Relaxed crystal structures

Zr5Ti3N8 (R-3m), relaxed in r2SCAN:
{"group": "R-3m", "cell": {"a": 6.321, "c": 15.446}, "sites": [["Zr", "3a", 0, 0, 0], ["Zr", "3b", 0, 0, 0.5], ["Zr", "9d", 0.5, 0, 0.5], ["Ti", "9e", 0.5, 0, 0], ["N", "6c", 0, 0, 0.2552], ["N", "18h", 0.1631, 0.8369, 0.5869]]}
